Relaxed surfaces of BrCuIr2P2 (I4/mmm)

Miller indices refer to the conventional cell with roughly a = 3.9 Å, c = 14.5 Å. A slab's termination, or an adsorbate's site, needn't be the most stable one. Unless it was free, the lattice is the bulk crystal's, which may come from another functional.

A (001) slab (4 Br, 4 Cu, 8 Ir and 8 P atoms), relaxed in r2SCAN:
24
Lattice="3.8882 0 0 0 7.7764 0 0 0 28.789" pbc="T T F"
Br 0 5.907 6.118
Cu 1.944 5.938 7.392
P 1.944 2.085 9.501
P 1.944 5.972 9.533
Ir 1.944 0.146 10.782
Ir 0 2.088 10.779
Ir 1.944 4.027 10.784
Ir 0 5.976 10.801
P 0 0.152 12.076
P 0 4.022 12.077
Cu 0 0.4 14.395
Br 1.944 2.038 14.395
Cu 0 4.279 14.395
Br 1.944 5.927 14.395
P 0 0.152 16.713
P 0 4.022 16.712
Ir 1.944 0.146 18.007
Ir 0 2.088 18.01
Ir 1.944 4.027 18.005
Ir 0 5.976 17.988
P 1.944 2.085 19.288
P 1.944 5.972 19.256
Cu 1.944 5.938 21.397
Br 0 5.907 22.671

A (215) slab (14 Br, 14 Cu, 28 Ir and 28 P atoms), relaxed in r2SCAN with the first 34 atoms held:
84
Lattice="9.4938 0 0 -1.5319 15.4585 0 0 0 24.7533" pbc="T T F"
Ir 7.136 0.237 10.514
Ir 1.623 7.966 10.514
P 9.303 1.076 10.601
P 3.791 8.805 10.601
Cu 3.981 2.839 10.886
Cu 7.962 10.569 10.886
P 8.152 4.603 11.172
P 2.64 12.332 11.172
Ir 0.826 5.442 11.259
Ir 4.807 13.171 11.259
Br 3.185 0.316 11.631
Br 7.166 8.045 11.631
Ir 0.03 2.918 12.004
Ir 4.011 10.648 12.004
P 2.198 3.758 12.091
P 6.179 11.487 12.091
Cu 6.37 5.521 12.377
Cu 0.857 13.25 12.377
Ir 8.728 0.394 12.749
P 1.047 7.284 12.662
Ir 3.215 8.124 12.749
P 5.028 15.014 12.662
Br 5.573 2.997 13.122
Br 0.061 10.726 13.122
Ir 2.419 5.6 13.494
Ir 6.4 13.329 13.494
P 4.587 6.439 13.582
P -0.926 14.169 13.582
Cu 4.777 0.473 13.867
Cu -0.736 8.203 13.867
P 8.949 2.237 14.153
Ir 1.623 3.076 14.24
P 3.436 9.966 14.153
Ir 5.604 10.805 14.24
Br 3.936 3.601 6.69
Br 7.979 11.414 6.7
Br -1.342 15.337 7.051
P 8.06 3.601 7.599
P 2.549 11.337 7.588
Ir 5.995 2.77 7.785
Ir 0.48 10.518 7.782
Cu 7.218 13.381 8.086
Ir 5.468 0.194 8.379
Cu 3.013 5.044 8.353
P 7.376 7.164 8.391
Ir -0.062 7.928 8.375
P 1.899 14.881 8.482
Ir 8.579 5.354 8.994
P 1.271 6.169 9.042
Ir 3.096 13.065 8.999
P 5.288 13.884 9.041
Cu -0.227 15.335 9.232
Ir 7.912 2.782 9.743
Ir 2.41 10.504 9.734
P 5.716 1.954 9.818
Cu 5.622 7.641 9.781
P 0.205 9.688 9.807
Br 4.713 5.328 10.069
Br -0.784 13.032 10.162
Br 2.498 13.469 14.592
Br 8.026 5.714 14.684
P 3.04 1.354 14.946
P 7.023 9.088 14.935
Ir 0.836 0.538 15.019
Cu 7.117 3.401 14.972
Ir 4.827 8.26 15.01
Cu 1.94 11.165 15.521
P 1.974 4.873 15.711
P 5.919 12.617 15.712
Ir 4.16 5.688 15.76
Ir 8.111 13.436 15.754
P -0.185 11.62 16.271
Ir 3.308 3.114 16.378
P 5.363 3.878 16.362
Cu 0.233 5.998 16.4
Ir 7.271 10.848 16.374
Cu 3.99 13.12 16.667
Ir 2.766 0.524 16.971
Ir 6.744 8.272 16.968
P 4.679 7.441 17.154
P -0.836 15.164 17.165
Br 3.056 11.163 17.702
Br -0.69 7.441 18.063
Br 3.229 15.087 18.053

A (316) slab (10 Br, 10 Cu, 20 Ir and 20 P atoms), relaxed in r2SCAN:
60
Lattice="9.4938 0 0 -3.1243 10.517 0 0 0 24.2439" pbc="T T F"
Br -0.684 6.011 6.217
P 4.702 5.963 7.149
P 5.266 2.389 7.228
Br 3.369 9.784 7.204
Ir 3.252 1.562 7.322
Ir 6.799 6.679 7.477
Cu 0.096 4.275 7.653
P 1.89 3.155 8.189
Ir 4.092 4.028 8.227
P -0.132 10.063 8.348
Cu 7.073 1.312 8.375
Ir -2.209 9.159 8.391
Br 7.856 3.502 9.11
Cu 1.931 9.362 9.233
P 9.003 0.235 9.337
Ir 1.619 1.134 9.408
Ir 4.867 6.417 9.392
P 7.097 7.222 9.6
Ir 2.354 3.601 10.423
P 3.451 7.985 10.404
Br 5.548 0.986 10.516
P 4.537 4.406 10.494
Ir 5.609 8.804 10.539
Cu -0.823 6.416 11.004
P 0.985 5.158 11.479
Ir -0.012 0.711 11.601
P 2.145 1.595 11.62
Ir 3.168 5.993 11.556
Br 0.089 8.731 11.581
Cu 6.218 3.314 11.685
Cu 4.012 0.553 12.559
P 8.084 2.272 12.624
Ir 0.748 3.156 12.643
Br 7.016 5.653 12.663
Ir 3.937 8.391 12.688
P 6.121 9.226 12.765
Cu -1.565 7.968 13.24
Br 4.682 2.881 13.728
Ir 1.496 5.58 13.705
Ir 7.875 0.266 13.821
P 3.654 6.399 13.839
P 2.568 9.977 13.75
P 0.008 7.162 14.644
Ir 8.61 2.733 14.836
P 1.227 3.632 14.907
Ir 2.239 7.967 14.852
Cu 5.174 5.022 15.01
Br 2.374 0.365 15.134
Cu 3.157 2.555 15.868
P 7.237 4.321 15.896
Ir -0.18 5.225 15.853
Ir 3.014 10.356 16.017
P 8.339 0.712 16.055
Cu -2.485 10.109 16.591
Ir 0.307 7.705 16.766
Ir 6.977 2.305 16.922
P 4.963 1.478 17.015
Br 3.736 4.6 17.04
P 2.403 8.421 17.095
Br -1.704 8.373 18.027

A (105) slab (10 Br, 10 Cu, 20 Ir and 20 P atoms), relaxed in r2SCAN:
60
Lattice="7.7764 0 0 -1.9441 12.1172 0 0 0 25.9271" pbc="T T F"
Br 5.828 6.909 5.851
Br 5.83 10.351 7.343
Ir 5.832 5.536 7.811
P 1.944 3.239 7.926
P 5.832 3.175 7.91
Ir 1.944 5.496 8.047
Br 1.941 9.361 8.2
Cu -0.011 10.6 8.618
Cu 3.894 10.595 8.617
P -0.042 6.205 8.87
P 3.93 6.206 8.871
Ir -0.039 3.88 8.989
Ir 3.927 3.881 8.99
Ir 1.943 2.249 10.056
Ir 5.833 2.215 10.073
P 0.002 12.037 10.231
P 3.886 12.023 10.24
Cu -0.037 7.163 10.925
Cu 3.925 7.164 10.927
P -0.005 2.971 11.124
P 3.893 2.972 11.123
Ir 0.006 0.648 11.255
Ir 3.883 0.649 11.256
Br 1.944 5.937 11.812
Br 5.832 5.875 11.875
Ir 0.001 11.168 12.393
Ir 3.888 11.176 12.4
P -0.006 8.837 12.475
P 3.894 8.841 12.476
Cu 0 4.319 12.964
Cu 3.888 4.319 12.964
Ir 1.945 9.58 13.527
Ir 5.832 9.588 13.534
P 1.939 11.915 13.451
P 5.838 11.918 13.452
Br 5.832 2.702 14.115
Br 1.944 2.763 14.052
Ir -0.006 7.991 14.672
Ir 3.894 7.99 14.671
P 0.005 5.667 14.804
P 3.883 5.666 14.804
Cu 0.037 1.475 15.002
Cu 3.851 1.474 15.001
P 1.946 8.733 15.687
P 5.831 8.719 15.696
Ir 1.944 6.424 15.854
Ir 5.833 6.39 15.871
Ir 0.039 4.759 16.938
Ir 3.849 4.758 16.937
P 0.042 2.433 17.057
P 3.847 2.432 17.056
Cu 1.938 10.161 17.31
Cu 5.843 10.156 17.309
Br 3.891 11.395 17.727
Ir 5.832 3.142 17.88
P 5.832 5.4 18.002
P 1.944 5.463 18.018
Ir 1.944 3.102 18.116
Br 0.002 10.405 18.584
Br 1.948 1.729 20.076

A (318) slab (11 Br, 11 Cu, 22 Ir and 22 P atoms), relaxed in r2SCAN with the first 24 atoms held:
66
Lattice="9.4938 0 0 4.7167 11.3295 0 0 0 25.2067" pbc="T T F"
Ir 9.524 2.014 10.719
Ir 7.136 7.679 10.719
P 6.56 5.435 10.929
Cu 5.573 1.016 11.227
Br 3.185 6.68 11.227
P 9.303 7.926 11.526
Ir 1.623 0.017 11.736
Ir 8.728 5.682 11.736
P 5.764 9.102 11.946
Cu 4.777 4.683 12.244
Br 11.882 10.348 12.244
P 3.791 0.264 12.543
Ir 10.32 3.684 12.753
Ir 7.932 9.349 12.753
P 9.745 1.44 12.963
Br 6.37 2.686 13.261
Cu 3.981 8.351 13.261
P 2.994 3.931 13.559
Ir 2.419 1.687 13.769
Ir 9.524 7.352 13.769
P 8.949 5.108 13.979
Cu 7.962 0.688 14.278
Br 5.573 6.353 14.278
P 11.692 7.599 14.576
Br 1.852 3.201 6.941
Br 4.956 0.87 7.043
Br 10.32 6.858 7.377
P 7.305 4.284 7.49
Ir 6.821 2.143 7.929
Ir 4.592 7.949 7.88
P 4.006 5.882 8.227
Cu 2.955 1.66 8.393
P 6.806 8.169 8.433
Cu 11.421 4.935 8.637
Ir 8.639 0.347 8.733
Ir 6.2 5.896 8.692
P 12.811 9.48 8.972
Cu 9.27 7.638 9.236
P 1.359 0.569 9.458
Ir 7.88 3.964 9.696
Ir 5.528 9.684 9.711
P 7.327 1.686 10.032
Br 4.079 2.841 10.285
P 10.073 4.253 10.45
Cu 11.31 8.643 10.543
Ir 11.113 5.348 14.828
Ir 8.705 11.012 14.787
P 8.188 8.771 15.033
Cu 7.048 4.423 15.193
Br 4.679 10.142 15.243
P 6.199 0.003 15.485
Ir 3.231 3.344 15.804
Ir 10.363 9.058 15.82
P 2.672 1.13 16.051
Cu 6.643 7.52 16.191
P 5.41 3.501 16.582
Cu 0.745 0.447 16.819
Ir 4.87 1.32 16.791
Ir 12.069 7.136 16.823
P 11.478 4.868 17.092
Br 7.938 5.697 17.211
P 4.748 7.187 17.438
Ir 4.176 5.082 17.645
Ir 11.418 10.859 17.589
P 10.941 8.722 18.023
Br 8.614 0.757 18.54

A (213) slab (14 Br, 14 Cu, 28 Ir and 28 P atoms), relaxed in r2SCAN:
84
Lattice="8.6942 0 0 -1.7388 15.3807 0 0 0 25.8193" pbc="T T F"
Br 2.66 2.566 6.528
P 6.642 6.134 7.397
P 3.468 11.156 7.513
Br 6.049 2.702 7.695
Br 6.19 8.617 7.671
Ir 1.749 12.516 7.744
Ir 2.557 4.699 7.803
Cu 4.17 1.213 8.076
Cu 3.84 8.979 8.325
Ir 4.388 12.93 8.49
Ir 5.126 5.006 8.552
P 3.442 6.633 8.628
P 2.611 14.446 8.646
P -0.082 11.84 8.891
P 0.785 4.113 8.999
Ir 7.781 5.611 9.286
Ir 6.875 13.26 9.277
Cu 0.146 9.789 9.937
Cu 1.045 2.035 10.01
Ir 0.836 13.68 10.016
Ir 1.694 5.964 10.053
Br 2.66 9.833 10.335
P -0.922 15.138 10.336
Br 3.448 2.221 10.429
P -0.029 7.491 10.395
P 5.189 12.414 10.525
P 6.075 4.73 10.63
Ir 4.335 6.283 10.843
Ir 3.461 14.037 10.826
Cu 4.922 10.322 11.459
Cu 6.261 2.676 11.678
Ir 6.943 6.614 11.701
Ir 6.071 14.312 11.681
P 5.207 8.113 12.022
P 6.068 0.416 12.054
Br 0.01 2.884 12.134
P 2.601 5.425 12.115
Br -0.814 10.606 12.066
P 1.728 13.137 12.085
Ir 0.866 6.947 12.508
Ir -0.008 14.65 12.478
Cu 2.866 3.171 12.756
Cu 1.481 11.006 13.063
Ir 3.482 7.23 13.312
Ir 2.616 14.909 13.341
P 2.619 1.041 13.735
P 1.746 8.753 13.704
Br 4.337 11.293 13.685
Br 5.161 3.572 13.753
P 7.834 6.065 13.798
P 6.973 13.761 13.766
Ir 6.099 7.563 14.118
Cu 6.781 11.501 14.142
Ir 5.231 15.247 14.139
Cu 8.119 3.855 14.36
Ir 0.886 0.14 14.994
Ir 0.012 7.894 14.976
P 6.966 9.448 15.189
P 7.853 1.763 15.295
P 4.377 6.687 15.424
Br 0.899 11.956 15.39
Br 1.688 4.344 15.484
P 3.53 14.42 15.484
Ir 3.511 0.498 15.804
Ir 2.653 8.214 15.767
Cu 3.302 12.142 15.809
Cu 4.201 4.388 15.882
Ir 6.166 0.917 16.542
Ir 5.26 8.567 16.534
P 3.562 10.065 16.82
P 4.429 2.337 16.929
P 0.905 7.545 17.191
P -0.002 15.112 17.174
Ir -0.041 1.248 17.329
Ir -0.779 9.172 17.268
Cu 0.508 5.199 17.495
Cu 0.177 12.965 17.744
Ir 1.79 9.478 18.016
Ir 2.598 1.662 18.075
Br 6.851 5.56 18.148
Br 6.992 11.476 18.124
P 0.879 3.021 18.306
P 6.4 8.043 18.423
Br 1.687 11.611 19.291

A (113) slab (9 Br, 9 Cu, 18 Ir and 18 P atoms), relaxed in r2SCAN with the first 20 atoms held:
54
Lattice="5.4987 0 0 2.7494 16.6548 0 0 0 25.0684" pbc="T T F"
Ir 4.124 16.393 10.743
Ir 6.873 16.393 10.743
Br 2.749 3.562 11.34
Cu 5.499 3.562 11.34
P 2.749 14.603 11.304
P 5.499 9.176 11.376
Ir 1.375 7.385 11.937
Ir 4.124 7.385 11.937
P 5.499 5.594 12.499
Br 2.749 11.208 12.534
Cu 5.499 11.208 12.534
P 2.749 0.168 12.57
Ir 4.124 15.032 13.131
Ir 6.873 15.032 13.131
Cu 2.749 2.2 13.728
Br 5.499 2.2 13.728
P 5.499 13.241 13.693
P 2.749 7.814 13.764
Ir 1.375 6.024 14.326
Ir 4.124 6.024 14.326
Br 4.919 12.694 6.262
P 5.485 8.854 7.695
Ir 4.424 10.77 7.685
P 2.773 2.857 8.009
Cu 5.332 14.041 8.161
Ir 1.335 1.215 8.432
Ir 4.185 1.198 8.423
P 5.5 16.097 8.855
Br 5.455 4.929 9.034
P 2.738 10.604 9.072
Cu 2.913 4.827 9.215
Ir 6.862 8.845 9.514
Ir 4.129 8.827 9.57
P 2.739 7.032 10.069
P 5.502 1.585 10.226
Br 5.517 12.706 10.193
Cu 2.5 12.482 10.385
Cu 2.999 9.935 14.683
P 2.747 4.177 14.842
Br 5.481 9.711 14.875
P 2.759 15.385 14.999
Ir 6.868 13.59 15.498
Ir 4.136 13.572 15.554
Cu 5.335 0.935 15.854
Br 2.793 0.833 16.035
P 2.76 11.813 15.997
P 5.498 6.32 16.214
Ir 1.414 4.547 16.637
Ir 4.063 4.564 16.646
Cu 5.665 8.376 16.907
P 5.475 2.905 17.059
Ir 6.574 11.647 17.384
P 5.512 13.563 17.374
Br 6.078 9.723 18.806

A (213) slab (7 Br, 7 Cu, 14 Ir and 14 P atoms), relaxed in r2SCAN with the first 16 atoms held:
42
Lattice="7.7393 0 0 0.9767 8.6392 0 0 0 25.3615" pbc="T T F"
P 0.234 0.849 10.816
Br 5.786 3.721 10.841
P 3.599 6.593 10.865
Ir 1.916 5.033 11.249
Cu 5.786 6.346 11.658
Ir 1.916 7.658 12.067
Br 4.809 0.331 12.476
P 2.622 3.203 12.501
P 7.973 6.098 12.452
Ir 0.94 1.644 12.885
Cu 4.809 2.956 13.294
Ir 0.94 4.269 13.703
P 6.996 2.709 14.088
Br 4.809 5.581 14.112
P 2.622 8.453 14.136
Ir 0.94 6.893 14.521
Ir 3.001 0.613 7.339
P 2.399 7.665 7.519
Br 6.759 2.221 7.567
P 4.453 4.605 7.62
Ir 2.907 3.11 8.017
Cu 6.667 4.476 8.506
Ir 2.935 5.811 8.739
Br 6.689 6.838 9.078
P 1.251 4.244 9.15
P 3.712 1.344 9.302
Ir 2.914 8.419 9.619
Cu 5.981 1.397 9.821
Ir 1.921 2.41 10.448
Cu 4.848 8.112 14.507
Ir 7.685 0.883 15.35
P 6.882 7.985 15.578
Br 3.764 2.174 15.866
P 1.569 5.081 15.865
Ir 7.589 3.514 16.221
Cu 3.874 4.597 16.168
Ir 7.556 6.232 16.893
P 5.962 4.755 17.164
P 0.317 1.623 17.495
Ir 6.328 0.162 17.594
Cu 2.48 1.244 17.716
Br 4.26 0.169 18.994

A (112) slab (10 Br, 10 Cu, 20 Ir and 20 P atoms), relaxed in r2SCAN with the first 24 atoms held:
60
Lattice="7.7393 0 0 0 10.9974 0 0 0 27.1701" pbc="T T F"
P 0.234 2.749 11.392
P 0.234 8.248 11.392
P 2.622 0 12.3
P 2.622 5.499 12.3
Cu 4.809 0 13.131
Ir 0.94 1.375 13.131
Br 4.809 2.749 13.131
Ir 0.94 4.124 13.131
Cu 4.809 5.499 13.131
Ir 0.94 6.873 13.131
Br 4.809 8.248 13.131
Ir 0.94 9.623 13.131
P 6.996 0 13.962
P 6.996 5.499 13.962
P 1.646 2.749 14.87
P 1.646 8.248 14.87
Br 3.833 0 15.701
Ir 7.702 1.375 15.701
Cu 3.833 2.749 15.701
Ir 7.702 4.124 15.701
Br 3.833 5.499 15.701
Ir 7.702 6.873 15.701
Cu 3.833 8.248 15.701
Ir 7.702 9.623 15.701
Br 5.54 3.741 7.122
Br 5.555 7.267 7.136
P 4.683 10.993 7.559
Ir 3.096 1.426 8.099
Ir 3.09 9.568 8.098
Ir 3.263 4.059 8.184
Ir 3.274 6.926 8.19
Cu 7.012 5.502 8.27
Cu 6.796 10.988 8.413
P 1.503 5.498 8.638
P 1.355 0.001 8.693
P 3.691 2.726 9.91
P 3.687 8.271 9.905
Ir 1.927 4.13 10.544
Ir 1.925 6.87 10.545
Ir 1.895 1.371 10.551
Br 5.878 5.492 10.567
Ir 1.894 9.629 10.552
Br 5.854 10.989 10.655
Cu 5.762 3.021 10.892
Cu 5.756 8.47 10.898
P 6.007 2.753 16.513
P 5.969 8.25 16.514
P 0.623 0.005 17.496
P 0.618 5.501 17.494
Cu 2.936 0.252 17.991
Cu 2.929 5.678 18.001
Br 2.91 2.756 18.237
Ir 6.663 6.929 18.215
Br 2.816 8.19 18.194
Ir 6.65 9.591 18.205
Ir 6.637 1.384 18.313
Ir 6.632 4.135 18.31
P 5.05 5.627 18.94
P 5.037 10.905 18.915
P 6.986 2.762 20.003
